Relaxed point defects in ZnGeO3 (Pnma)

Each is one defect in a periodic cell, named by the atoms that it adds and removes. Nearby atoms may have rearranged, and its site needn't be the most stable one. Unless it was free, the lattice is the bulk crystal's, which may come from another functional.

Mn in place of one Ge atom (Ge15MnO48Zn16, charge +3), loosely relaxed in r2SCAN:
80
Lattice="0 0 9.9839 -10.1456 0 0 -5.0728 -7.3144 4.992" pbc="T T T"
O -7.338 -1.812 1.904
O -2.231 -1.808 1.928
Zn -10.367 -1.855 2.548
Zn -5.272 -1.846 2.519
Ge -7.589 -0.015 2.527
Ge -2.568 0 2.512
O -9.231 -0.385 3.339
O -9.167 -3.206 3.424
O -4.121 -3.237 3.397
O -4.15 -0.429 3.396
O -6.64 -3.26 4.081
O -11.727 -3.218 4.075
O -6.654 -0.483 4.08
O -1.583 -0.438 4.066
O -10.428 -5.494 4.415
O -5.306 -5.549 4.415
Zn -12.453 -5.515 4.998
Zn -7.41 -5.407 5.031
Ge -10.151 -3.659 4.987
Ge -5.04 -3.646 4.987
Zn -7.797 -1.87 4.984
Zn -2.718 -1.824 4.977
Ge -5.074 -0.003 4.991
Ge -0.002 -0.002 4.992
O -9.832 -1.814 5.524
O -4.749 -1.842 5.568
O -13.704 -6.913 5.846
O -8.529 -6.88 5.896
O -3.484 -4.154 5.893
O -8.602 -4.092 5.941
O -5.999 -6.889 6.525
O -11.158 -6.82 6.525
O -6.068 -4.207 6.501
O -11.083 -4.048 6.603
O -7.299 -1.843 6.923
O -2.242 -1.815 6.937
Zn -9.967 -5.49 7.458
Zn -4.879 -5.467 7.522
Ge -12.683 -3.66 7.486
Ge -7.61 -3.66 7.488
Zn -10.343 -1.854 7.454
Zn -5.254 -1.829 7.516
Ge -7.581 -0.004 7.47
O -12.98 -5.505 8.037
O -7.922 -5.477 8.053
O -4.137 -3.271 8.371
O -4.064 -0.498 8.449
O -9.152 -3.113 8.474
O -9.223 -0.431 8.45
O -6.618 -3.225 9.033
O -11.734 -3.166 9.079
O -6.692 -0.437 9.078
O -1.517 -0.408 9.131
O -10.472 -5.479 9.406
O -5.389 -5.503 9.451
Zn -7.81 -1.908 9.943
Zn -12.503 -5.495 9.996
Zn -7.424 -5.453 9.992
Ge -10.179 -3.673 9.987
Ge -5.07 -3.66 9.987
Zn -2.766 -1.809 9.976
Ge -5.073 -0.002 9.983
Mn -0.002 -0.003 9.985
O -9.913 -1.773 10.56
O -4.793 -1.823 10.558
O -13.64 -6.877 10.91
O -8.567 -6.839 10.895
O -8.581 -4.064 10.895
O -3.49 -4.097 10.895
O -11.072 -6.891 11.578
O -5.993 -6.931 11.635
O -11.099 -4.081 11.578
O -6.051 -4.11 11.552
Ge -7.632 -7.305 12.447
Zn -4.854 -5.465 12.427
Zn -9.949 -5.474 12.454
Ge -7.61 -3.66 12.479
Ge -2.538 -3.66 12.479
O -12.99 -5.51 13.047
O -7.883 -5.509 13.07

Mn in place of one Ge atom (Ge15MnO48Zn16, charge +1, atomic moments summing to 2 μB), loosely relaxed in r2SCAN:
80
Lattice="0 0 9.9839 -10.1456 0 0 -5.0728 -7.3144 4.992" pbc="T T T"
O -7.313 -1.827 1.918
O -2.242 -1.829 1.93
Zn -10.349 -1.84 2.509
Zn -5.272 -1.847 2.524
Ge -7.596 -0.017 2.505
Ge -2.542 -0.01 2.503
O -9.177 -3.206 3.417
O -4.111 -3.221 3.413
O -9.202 -0.421 3.382
O -4.127 -0.439 3.404
O -11.721 -3.216 4.077
O -6.641 -3.227 4.073
O -6.652 -0.462 4.076
O -1.58 -0.443 4.077
O -10.434 -5.494 4.416
O -5.362 -5.493 4.422
Zn -12.469 -5.486 5.002
Zn -7.396 -5.462 5.019
Ge -10.145 -3.66 4.987
Ge -5.061 -3.662 4.992
Zn -7.801 -1.85 4.977
Zn -2.731 -1.83 4.973
Ge -5.075 -0.003 4.991
Ge -0.001 -0.002 4.991
O -9.839 -1.823 5.548
O -4.764 -1.833 5.563
O -13.649 -6.895 5.881
O -8.548 -6.877 5.904
O -8.579 -4.105 5.916
O -3.49 -4.12 5.909
O -11.123 -6.845 6.549
O -6.016 -6.882 6.567
O -11.095 -4.081 6.58
O -6.047 -4.127 6.553
O -7.311 -1.831 6.923
O -2.238 -1.818 6.931
Zn -9.95 -5.483 7.466
Zn -4.879 -5.471 7.483
Ge -12.683 -3.66 7.486
Ge -7.61 -3.66 7.488
Zn -10.342 -1.849 7.492
Zn -5.27 -1.837 7.508
O -12.983 -5.502 8.044
O -7.909 -5.488 8.053
O -9.171 -3.192 8.423
O -4.122 -3.237 8.395
O -4.099 -0.473 8.425
O -9.205 -0.437 8.406
O -11.728 -3.201 9.063
O -6.64 -3.21 9.059
O -6.674 -0.438 9.071
O -1.574 -0.428 9.094
O -10.457 -5.488 9.411
O -5.382 -5.495 9.426
Zn -12.489 -5.487 10.002
Zn -7.42 -5.474 9.999
Ge -10.158 -3.658 9.983
Ge -5.075 -3.659 9.988
Zn -7.826 -1.852 9.954
Zn -2.753 -1.842 9.971
Ge -5.074 -0.002 9.983
Mn -0.003 -0.002 9.984
O -9.859 -1.828 10.553
O -4.788 -1.824 10.559
O -13.642 -6.873 10.898
O -8.57 -6.86 10.899
O -8.578 -4.095 10.902
O -3.496 -4.098 10.894
O -11.094 -6.881 11.57
O -6.021 -6.898 11.591
O -11.109 -4.098 11.561
O -6.04 -4.112 11.559
Ge -12.679 -7.309 12.47
Ge -7.626 -7.303 12.47
Zn -9.949 -5.473 12.45
Zn -4.873 -5.483 12.466
Ge -7.61 -3.66 12.479
Ge -2.538 -3.66 12.479
O -12.981 -5.489 13.044
O -7.908 -5.493 13.057

Mn in place of one Ge atom (Ge15MnO48Zn16, charge -1, atomic moments summing to 3.9 μB), loosely relaxed in r2SCAN:
80
Lattice="0 0 9.9839 -10.1456 0 0 -5.0728 -7.3144 4.992" pbc="T T T"
O -7.322 -1.829 1.909
O -2.222 -1.835 1.921
Zn -10.328 -1.819 2.48
Zn -5.291 -1.82 2.514
Ge -2.536 0 2.501
O -9.2 -3.229 3.4
O -4.077 -3.146 3.426
O -9.178 -0.463 3.425
O -4.11 -0.443 3.415
O -6.657 -3.119 4.048
O -11.713 -3.223 4.073
O -6.651 -0.423 4.073
O -1.582 -0.448 4.088
O -10.45 -5.495 4.42
O -5.409 -5.333 4.394
Zn -12.504 -5.486 5.017
Zn -7.359 -5.526 5.026
Ge -10.14 -3.667 4.987
Ge -5.093 -3.622 4.976
Zn -7.833 -1.802 4.967
Zn -2.747 -1.848 4.956
Ge -5.075 -0.003 4.991
Ge -0.002 -0.003 4.991
O -9.854 -1.835 5.574
O -4.789 -1.817 5.57
O -13.624 -6.867 5.943
O -8.572 -6.878 5.908
O -8.557 -4.121 5.893
O -3.509 -4.093 5.918
O -11.087 -6.881 6.583
O -6.069 -6.844 6.604
O -11.111 -4.12 6.558
O -6.027 -4.067 6.591
O -7.312 -1.833 6.908
O -2.244 -1.838 6.905
Zn -4.865 -5.488 7.432
Ge -12.676 -7.312 7.487
Zn -9.932 -5.476 7.458
Ge -12.683 -3.66 7.487
Ge -7.61 -3.66 7.487
Zn -10.356 -1.835 7.543
Zn -5.289 -1.844 7.516
Ge -7.613 -0.005 7.481
Ge -2.545 -0.008 7.488
O -12.977 -5.482 8.069
O -7.909 -5.486 8.065
O -9.191 -3.251 8.385
O -4.106 -3.198 8.418
O -9.154 -0.474 8.37
O -4.136 -0.437 8.391
O -1.597 -0.453 9.032
O -11.709 -3.227 9.055
O -6.661 -3.197 9.081
O -6.651 -0.439 9.067
O -10.433 -5.502 9.405
O -5.367 -5.484 9.401
Zn -7.862 -1.793 9.948
Zn -12.475 -5.471 10.018
Zn -7.39 -5.52 10.005
Ge -10.127 -3.698 9.999
Ge -5.08 -3.653 9.987
Zn -2.716 -1.837 9.958
Ge -5.074 -0.003 9.983
Mn -0.002 -0.002 9.984
O -9.811 -1.986 10.58
O -4.77 -1.824 10.555
O -13.641 -6.87 10.887
O -8.572 -6.896 10.902
O -8.562 -4.201 10.926
O -3.505 -4.093 10.9
O -6.044 -6.856 11.549
O -11.142 -4.172 11.549
O -11.112 -6.875 11.558
O -6.018 -4.09 11.575
Zn -9.931 -5.501 12.461
Zn -4.893 -5.502 12.494
Ge -7.61 -3.66 12.479
Ge -2.537 -3.66 12.479
O -12.999 -5.484 13.054
O -7.899 -5.491 13.066

Mn in place of one Ge atom (Ge15MnO48Zn16, charge -3, atomic moments summing to 3.9 μB), loosely relaxed in r2SCAN:
80
Lattice="0 0 9.9839 -10.1456 0 0 -5.0728 -7.3144 4.992" pbc="T T T"
O -7.307 -1.839 1.905
O -2.22 -1.843 1.925
Zn -10.335 -1.793 2.475
Zn -5.292 -1.818 2.51
O -9.207 -3.218 3.392
O -4.082 -3.139 3.427
O -9.171 -0.47 3.43
O -4.105 -0.46 3.428
O -11.714 -3.223 4.076
O -6.665 -3.113 4.053
O -1.593 -0.458 4.12
O -6.649 -0.434 4.08
O -10.463 -5.491 4.421
O -5.418 -5.324 4.385
Zn -2.763 -1.861 4.943
Zn -7.337 -5.577 5.031
Zn -12.506 -5.484 5.012
Ge -10.135 -3.667 4.989
Ge -5.102 -3.627 4.979
Zn -7.843 -1.802 4.96
Ge -5.074 -0.003 4.991
Ge -0.001 -0.003 4.991
O -9.845 -1.842 5.583
O -4.789 -1.82 5.575
O -8.573 -6.886 5.904
O -8.545 -4.14 5.884
O -3.51 -4.086 5.912
O -13.534 -6.834 5.997
O -11.024 -6.908 6.623
O -11.114 -4.135 6.554
O -6.016 -4.076 6.606
O -6.107 -6.823 6.679
O -7.279 -1.85 6.882
O -2.252 -1.855 6.872
Zn -4.843 -5.517 7.419
Ge -12.65 -7.3 7.495
Ge -7.615 -7.305 7.516
Zn -9.925 -5.465 7.459
Ge -7.611 -3.659 7.488
Ge -2.538 -3.66 7.487
Zn -5.296 -1.853 7.516
Ge -7.606 -0.014 7.458
Ge -2.57 -0.02 7.479
Zn -10.379 -1.801 7.557
O -12.97 -5.466 8.101
O -7.943 -5.469 8.092
O -9.114 -0.494 8.295
O -9.206 -3.243 8.369
O -4.108 -3.184 8.42
O -4.196 -0.412 8.352
O -1.684 -0.489 8.975
O -11.711 -3.234 9.062
O -6.677 -3.179 9.091
O -6.646 -0.434 9.069
O -10.433 -5.5 9.4
O -5.376 -5.478 9.392
Zn -7.884 -1.74 9.944
Zn -12.457 -5.457 10.029
Zn -7.378 -5.519 10.013
Ge -10.119 -3.692 9.996
Ge -5.086 -3.652 9.986
Zn -2.714 -1.836 9.963
Ge -5.074 -0.002 9.983
Mn -0.001 -0.002 9.984
O -9.802 -1.995 10.589
O -4.758 -1.829 10.554
O -13.628 -6.859 10.854
O -8.572 -6.886 10.895
O -8.555 -4.208 10.922
O -3.506 -4.095 10.898
O -11.116 -6.86 11.546
O -6.05 -6.849 11.543
O -11.137 -4.179 11.549
O -6.011 -4.101 11.584
Zn -9.929 -5.503 12.465
Zn -4.885 -5.529 12.499
Ge -7.61 -3.66 12.479
Ge -2.537 -3.66 12.479
O -13 -5.476 13.049
O -7.914 -5.481 13.07

Mn in place of one Ge atom (Ge15MnO48Zn16, charge -2, atomic moments summing to 4.8 μB), loosely relaxed in r2SCAN:
80
Lattice="0 0 9.9839 -10.1456 0 0 -5.0728 -7.3144 4.992" pbc="T T T"
O -7.317 -1.837 1.909
O -2.226 -1.843 1.931
Zn -10.33 -1.792 2.474
Zn -5.292 -1.829 2.51
O -9.207 -3.227 3.392
O -4.07 -3.136 3.435
O -9.17 -0.465 3.435
O -4.108 -0.455 3.43
O -6.657 -3.106 4.044
O -11.705 -3.228 4.07
O -1.59 -0.457 4.119
O -6.645 -0.428 4.081
O -10.456 -5.49 4.426
O -5.412 -5.318 4.389
Zn -2.757 -1.869 4.941
Zn -7.337 -5.584 5.031
Zn -12.511 -5.489 5.012
Ge -10.133 -3.668 4.988
Ge -5.101 -3.625 4.981
Zn -7.839 -1.803 4.963
Ge -5.075 -0.003 4.991
Ge -0.002 -0.003 4.991
O -9.848 -1.842 5.577
O -4.796 -1.816 5.569
O -8.58 -6.889 5.909
O -8.544 -4.131 5.881
O -3.509 -4.08 5.917
O -13.539 -6.835 6.007
O -11.028 -6.909 6.619
O -11.112 -4.128 6.553
O -6.018 -4.072 6.604
O -6.118 -6.824 6.676
O -7.278 -1.852 6.886
O -2.258 -1.857 6.874
Zn -4.847 -5.521 7.417
Ge -12.648 -7.301 7.498
Ge -7.618 -7.305 7.519
Zn -9.929 -5.467 7.459
Ge -12.683 -3.66 7.487
Ge -7.61 -3.66 7.487
Zn -5.292 -1.853 7.516
Ge -7.604 -0.015 7.455
Ge -2.574 -0.019 7.476
Zn -10.374 -1.8 7.557
O -12.962 -5.462 8.1
O -7.943 -5.466 8.088
O -9.105 -0.493 8.297
O -9.2 -3.246 8.372
O -4.105 -3.189 8.423
O -4.196 -0.409 8.355
O -1.686 -0.483 8.97
O -11.709 -3.238 9.056
O -6.674 -3.186 9.092
O -6.644 -0.429 9.067
O -10.424 -5.503 9.405
O -5.373 -5.477 9.397
Zn -7.885 -1.737 9.942
Zn -12.462 -5.452 10.032
Zn -7.383 -5.518 10.011
Ge -10.118 -3.695 9.994
Ge -5.087 -3.652 9.986
Zn -2.709 -1.834 9.963
Ge -5.075 -0.003 9.984
Mn -0.002 -0.003 9.983
O -4.765 -1.829 10.55
O -9.809 -2.002 10.586
O -13.633 -6.861 10.856
O -8.578 -6.89 10.895
O -8.561 -4.212 10.93
O -3.512 -4.09 10.903
O -11.116 -6.864 11.543
O -6.054 -6.854 11.538
O -11.148 -4.183 11.541
O -6.011 -4.092 11.584
Zn -9.929 -5.494 12.466
Zn -4.89 -5.531 12.5
Ge -12.682 -3.66 12.479
Ge -7.61 -3.66 12.479
O -12.995 -5.477 13.044
O -7.904 -5.482 13.066

Mn in place of one Ge atom (Ge15MnO48Zn16, atomic moments summing to 2.9 μB), loosely relaxed in r2SCAN:
80
Lattice="0 0 9.9839 -10.1456 0 0 -5.0728 -7.3144 4.992" pbc="T T T"
O -7.316 -1.832 1.919
O -2.24 -1.832 1.928
Zn -10.345 -1.82 2.511
Zn -5.277 -1.838 2.522
Ge -7.608 -0.007 2.5
Ge -2.545 -0.005 2.498
O -9.182 -3.207 3.414
O -4.111 -3.215 3.415
O -9.189 -0.44 3.411
O -4.121 -0.445 3.411
O -11.719 -3.213 4.074
O -6.64 -3.217 4.07
O -6.647 -0.457 4.072
O -1.582 -0.442 4.074
O -10.441 -5.49 4.416
O -5.363 -5.483 4.42
Zn -12.484 -5.505 5.01
Zn -7.386 -5.503 5.023
Ge -10.145 -3.661 4.991
Ge -5.067 -3.658 4.995
Zn -7.808 -1.84 4.969
Zn -2.734 -1.833 4.969
Ge -5.075 -0.003 4.991
Ge -0.002 -0.003 4.991
O -9.845 -1.828 5.562
O -4.771 -1.83 5.565
O -13.639 -6.883 5.915
O -8.573 -6.874 5.913
O -8.57 -4.109 5.908
O -3.492 -4.114 5.906
O -11.118 -6.862 6.56
O -6.04 -6.873 6.575
O -11.1 -4.096 6.576
O -6.038 -4.117 6.563
O -7.31 -1.834 6.916
O -2.242 -1.831 6.917
Zn -9.949 -5.491 7.463
Zn -4.874 -5.495 7.463
Ge -12.683 -3.66 7.487
Ge -7.61 -3.66 7.488
Zn -10.347 -1.825 7.512
Zn -5.273 -1.831 7.512
Ge -7.604 0 7.484
Ge -2.54 0.001 7.483
O -12.979 -5.489 8.058
O -7.911 -5.485 8.059
O -9.18 -3.201 8.413
O -4.118 -3.222 8.4
O -4.105 -0.457 8.413
O -9.182 -0.445 8.399
O -11.726 -3.206 9.067
O -6.649 -3.208 9.067
O -6.651 -0.443 9.062
O -1.582 -0.436 9.059
O -10.45 -5.49 9.41
O -5.375 -5.49 9.413
Zn -12.487 -5.486 10.006
Zn -7.413 -5.484 10.005
Ge -10.153 -3.661 9.98
Ge -5.075 -3.658 9.983
Zn -7.835 -1.815 9.951
Zn -2.735 -1.817 9.963
Ge -5.074 -0.003 9.983
Mn -0.001 -0.002 9.984
O -9.858 -1.836 10.555
O -4.779 -1.829 10.559
O -13.641 -6.876 10.901
O -8.575 -6.864 10.903
O -8.579 -4.104 10.904
O -3.499 -4.102 10.898
O -11.102 -6.875 11.562
O -6.034 -6.879 11.562
O -11.109 -4.104 11.56
O -6.036 -4.112 11.561
Zn -9.944 -5.484 12.452
Zn -4.876 -5.503 12.464
Ge -7.61 -3.66 12.479
Ge -2.537 -3.66 12.479
O -12.981 -5.487 13.046
O -7.905 -5.488 13.056

Mn in place of one Ge atom (Ge15MnO48Zn16, charge +2, atomic moments summing to 1.1 μB), loosely relaxed in r2SCAN:
80
Lattice="0 0 9.9839 -10.1456 0 0 -5.0728 -7.3144 4.992" pbc="T T T"
Mn -0.001 -0.002 0
O -7.302 -1.829 1.916
O -2.251 -1.828 1.934
Zn -5.265 -1.852 2.518
Zn -10.36 -1.837 2.512
Ge -7.597 -0.017 2.503
Ge -2.542 -0.01 2.507
O -9.175 -3.198 3.423
O -4.114 -3.223 3.409
O -9.207 -0.417 3.383
O -4.135 -0.433 3.4
O -11.716 -3.216 4.074
O -6.643 -3.221 4.067
O -6.656 -0.461 4.075
O -1.586 -0.45 4.08
O -10.441 -5.491 4.421
O -5.363 -5.488 4.412
Zn -12.47 -5.501 5
Zn -7.386 -5.462 5.02
Ge -10.146 -3.66 4.99
Ge -5.057 -3.671 4.99
Zn -7.806 -1.851 4.985
Zn -2.725 -1.839 4.977
Ge -5.074 -0.003 4.991
Ge -0.002 -0.003 4.992
O -9.837 -1.822 5.546
O -4.754 -1.837 5.556
O -13.64 -6.892 5.888
O -8.555 -6.872 5.913
O -8.578 -4.104 5.914
O -3.482 -4.119 5.905
O -11.122 -6.84 6.547
O -6.057 -4.139 6.54
O -6.023 -6.871 6.576
O -11.083 -4.067 6.592
O -7.301 -1.834 6.92
O -2.238 -1.819 6.931
Zn -9.955 -5.488 7.471
Zn -4.873 -5.466 7.493
Ge -12.683 -3.661 7.487
Ge -7.61 -3.66 7.487
Zn -10.35 -1.854 7.486
Zn -5.265 -1.833 7.504
O -12.983 -5.501 8.044
O -7.919 -5.485 8.055
O -4.137 -3.253 8.382
O -9.162 -3.18 8.435
O -4.101 -0.479 8.426
O -9.198 -0.447 8.399
O -11.737 -3.202 9.067
O -6.641 -3.214 9.06
O -6.666 -0.445 9.062
O -1.58 -0.427 9.087
O -10.466 -5.482 9.419
O -5.384 -5.497 9.43
Zn -12.494 -5.484 9.998
Zn -7.416 -5.469 9.992
Ge -5.074 -3.659 9.985
Ge -10.163 -3.648 9.985
Zn -7.835 -1.856 9.951
Zn -2.751 -1.824 9.971
Ge -5.074 -0.002 9.983
O -9.857 -1.83 10.563
O -4.779 -1.828 10.552
O -13.636 -6.869 10.895
O -8.566 -6.858 10.9
O -8.577 -4.098 10.907
O -3.503 -4.102 10.898
O -11.087 -6.887 11.573
O -6.016 -6.901 11.591
O -11.106 -4.095 11.566
O -6.044 -4.118 11.554
Ge -12.68 -7.31 12.467
Ge -7.625 -7.302 12.471
Zn -9.957 -5.468 12.455
Zn -4.862 -5.483 12.462
Ge -7.61 -3.659 12.479
Ge -2.538 -3.66 12.479
O -12.97 -5.491 13.039
O -7.919 -5.489 13.057
